Relaxed surfaces of MoCoAs (Pnma)

Miller indices refer to the conventional cell with roughly a = 6.0 Å, b = 3.9 Å, c = 7.0 Å. A slab's termination, or an adsorbate's site, needn't be the most stable one. Unless it was free, the lattice is the bulk crystal's, which may come from another functional.

A (100) slab with H added as an adsorbate (16 As, 16 Co, 1 H and 16 Mo atoms), relaxed in RPBE with the first 24 atoms held:
49
Lattice="7 0 0 0 7.8154 0 0 0 26.2076" pbc="T T F"
As 0.107 0.975 5.518
Mo 5.097 7.486 6.644
Mo 5.099 2.27 6.66
Co 0.474 2.904 6.935
Co 0.478 6.864 6.939
As 6.178 4.883 7.086
As 2.711 3.028 7.237
As 2.712 6.732 7.227
Co 3.993 4.881 7.999
Mo 0.907 0.979 8.244
Co 3.54 0.973 8.161
Mo 1.275 4.872 8.682
Mo 5.733 2.857 8.99
Mo 5.716 6.908 8.967
Co 3.056 2.995 9.697
Co 3.046 6.767 9.673
As 4.318 0.968 10.306
As 4.389 4.886 10.251
As 0.866 2.918 10.427
As 0.851 6.843 10.378
Co 6.596 0.979 10.88
Co 6.6 4.863 11
Mo 2.286 4.896 11.632
Mo 2.263 0.959 11.668
Mo 4.712 2.938 11.993
Mo 4.693 6.813 12.036
Co 0.365 2.909 12.712
Co 0.405 6.845 12.674
As 6.142 0.975 13.226
As 6.156 4.863 13.274
As 2.654 2.927 13.357
As 2.601 6.825 13.439
Co 3.952 0.903 13.965
Co 3.96 4.94 13.991
Mo 1.275 1.072 14.644
Mo 1.289 4.772 14.661
Mo 5.742 6.836 14.965
Mo 6.046 2.91 15.369
Co 3.431 2.92 15.491
Co 3.02 6.83 15.689
As 4.313 0.868 16.419
As 4.311 4.973 16.43
As 0.825 6.823 16.557
Co 6.578 1.031 16.693
Co 6.574 4.797 16.689
Mo 1.953 1.616 17.125
Mo 1.95 4.212 17.127
As 6.851 2.914 18.143
H 2.76 2.911 18.17

A (100) slab with H added as an adsorbate (16 As, 16 Co, 1 H and 16 Mo atoms), relaxed in RPBE with the first 24 atoms held:
49
Lattice="7 0 0 0 7.8154 0 0 0 26.2076" pbc="T T F"
As 0.107 0.975 5.518
Mo 5.097 7.486 6.644
Mo 5.099 2.27 6.66
Co 0.474 2.904 6.935
Co 0.478 6.864 6.939
As 6.178 4.883 7.086
As 2.711 3.028 7.237
As 2.712 6.732 7.227
Co 3.993 4.881 7.999
Mo 0.907 0.979 8.244
Co 3.54 0.973 8.161
Mo 1.275 4.872 8.682
Mo 5.733 2.857 8.99
Mo 5.716 6.908 8.967
Co 3.056 2.995 9.697
Co 3.046 6.767 9.673
As 4.318 0.968 10.306
As 4.389 4.886 10.251
As 0.866 2.918 10.427
As 0.851 6.843 10.378
Co 6.596 0.979 10.88
Co 6.6 4.863 11
Mo 2.286 4.896 11.632
Mo 2.263 0.959 11.668
Mo 4.726 2.943 11.991
Mo 4.709 6.827 12.022
Co 0.403 6.838 12.668
Co 0.403 2.942 12.767
As 6.13 1.001 13.21
As 6.163 4.891 13.282
As 2.675 2.926 13.373
As 2.617 6.806 13.407
Co 3.935 0.919 13.944
Co 3.974 4.943 13.991
Mo 1.251 0.95 14.58
Mo 1.303 4.732 14.766
Mo 5.744 6.899 14.969
Mo 6.065 3.04 15.385
Co 3.428 2.966 15.527
Co 3.026 6.848 15.645
As 4.265 0.92 16.374
As 4.301 5.026 16.439
As 0.843 6.96 16.589
Co 6.538 1.172 16.651
Co 6.548 4.983 16.732
Mo 1.884 1.797 17.113
Mo 1.925 4.333 17.135
As 6.824 3.061 18.133
H 2.456 1.032 18.555

A (100) slab with OH added as an adsorbate (16 As, 16 Co, 1 H, 16 Mo and 1 O atoms), relaxed in RPBE with the first 24 atoms held:
50
Lattice="7 0 0 0 7.8154 0 0 0 26.2076" pbc="T T F"
As 0.107 0.975 5.518
Mo 5.097 7.486 6.644
Mo 5.099 2.27 6.66
Co 0.474 2.904 6.935
Co 0.478 6.864 6.939
As 6.178 4.883 7.086
As 2.711 3.028 7.237
As 2.712 6.732 7.227
Co 3.993 4.881 7.999
Mo 0.907 0.979 8.244
Co 3.54 0.973 8.161
Mo 1.275 4.872 8.682
Mo 5.733 2.857 8.99
Mo 5.716 6.908 8.967
Co 3.056 2.995 9.697
Co 3.046 6.767 9.673
As 4.318 0.968 10.306
As 4.389 4.886 10.251
As 0.866 2.918 10.427
As 0.851 6.843 10.378
Co 6.596 0.979 10.88
Co 6.6 4.863 11
Mo 2.286 4.896 11.632
Mo 2.263 0.959 11.668
Mo 4.724 2.944 11.989
Mo 4.701 6.826 12.032
Co 0.406 2.947 12.742
Co 0.41 6.835 12.679
As 6.147 1.002 13.209
As 6.145 4.886 13.271
As 2.676 2.92 13.385
As 2.612 6.811 13.419
Co 3.938 0.933 13.934
Co 3.959 4.926 14.001
Mo 1.239 0.992 14.61
Mo 1.278 4.708 14.734
Mo 5.743 6.885 14.954
Mo 6.081 3.029 15.359
Co 3.368 2.949 15.573
Co 3.033 6.841 15.649
As 4.304 0.914 16.305
As 4.278 5.011 16.449
As 0.825 6.956 16.544
Co 6.588 1.17 16.704
Co 6.537 4.97 16.693
Mo 1.896 4.363 17.186
Mo 1.911 1.936 17.311
As 6.715 3.09 18.127
O 2.59 1.227 18.983
H 2.545 1.851 19.728

A (100) slab with OH added as an adsorbate (16 As, 16 Co, 1 H, 16 Mo and 1 O atoms), relaxed in RPBE with the first 24 atoms held:
50
Lattice="7 0 0 0 7.8154 0 0 0 26.2076" pbc="T T F"
As 0.107 0.975 5.518
Mo 5.097 7.486 6.644
Mo 5.099 2.27 6.66
Co 0.474 2.904 6.935
Co 0.478 6.864 6.939
As 6.178 4.883 7.086
As 2.711 3.028 7.237
As 2.712 6.732 7.227
Co 3.993 4.881 7.999
Mo 0.907 0.979 8.244
Co 3.54 0.973 8.161
Mo 1.275 4.872 8.682
Mo 5.733 2.857 8.99
Mo 5.716 6.908 8.967
Co 3.056 2.995 9.697
Co 3.046 6.767 9.673
As 4.318 0.968 10.306
As 4.389 4.886 10.251
As 0.866 2.918 10.427
As 0.851 6.843 10.378
Co 6.596 0.979 10.88
Co 6.6 4.863 11
Mo 2.286 4.896 11.632
Mo 2.263 0.959 11.668
Mo 4.706 2.939 11.996
Mo 4.692 6.813 12.037
Co 0.369 2.909 12.72
Co 0.407 6.844 12.677
As 6.141 0.975 13.222
As 6.157 4.863 13.272
As 2.646 2.927 13.367
As 2.604 6.825 13.438
Co 3.948 0.914 13.964
Co 3.957 4.929 13.991
Mo 1.27 1.057 14.651
Mo 1.288 4.784 14.669
Mo 5.753 6.838 14.96
Mo 6.018 2.915 15.341
Co 3.365 2.92 15.521
Co 3.02 6.829 15.687
As 4.299 0.868 16.387
As 4.296 4.975 16.401
As 0.826 6.826 16.574
Co 6.582 1.046 16.677
Co 6.576 4.79 16.674
Mo 1.93 1.616 17.197
Mo 1.924 4.212 17.196
As 6.772 2.917 18.129
O 2.86 2.912 18.642
H 3.835 2.913 18.569

A (100) slab (16 As, 16 Co and 16 Mo atoms), relaxed in RPBE with the first 24 atoms held:
48
Lattice="7 0 0 0 7.8154 0 0 0 26.2076" pbc="T T F"
As 0.107 0.975 5.518
Mo 5.097 7.486 6.644
Mo 5.099 2.27 6.66
Co 0.474 2.904 6.935
Co 0.478 6.864 6.939
As 6.178 4.883 7.086
As 2.711 3.028 7.237
As 2.712 6.732 7.227
Co 3.993 4.881 7.999
Mo 0.907 0.979 8.244
Co 3.54 0.973 8.161
Mo 1.275 4.872 8.682
Mo 5.733 2.857 8.99
Mo 5.716 6.908 8.967
Co 3.056 2.995 9.697
Co 3.046 6.767 9.673
As 4.318 0.968 10.306
As 4.389 4.886 10.251
As 0.866 2.918 10.427
As 0.851 6.843 10.378
Co 6.596 0.979 10.88
Co 6.6 4.863 11
Mo 2.286 4.896 11.632
Mo 2.263 0.959 11.668
Mo 4.729 2.937 11.989
Mo 4.702 6.816 12.026
Co 0.391 6.847 12.657
Co 0.393 2.917 12.776
As 6.126 0.978 13.23
As 2.673 2.928 13.35
As 6.141 4.869 13.28
As 2.601 6.825 13.409
Co 3.936 0.903 13.96
Co 3.947 4.944 13.983
Mo 1.262 1.038 14.667
Mo 1.278 4.799 14.695
Mo 5.721 6.84 14.975
Mo 6.072 2.922 15.408
Co 3.443 2.926 15.497
Co 2.998 6.832 15.661
As 4.28 0.87 16.419
As 4.279 4.98 16.428
As 0.812 6.832 16.575
Co 6.516 0.999 16.715
Co 6.513 4.848 16.715
Mo 1.891 1.627 16.996
Mo 1.895 4.236 17.02
As 6.887 2.924 18.138
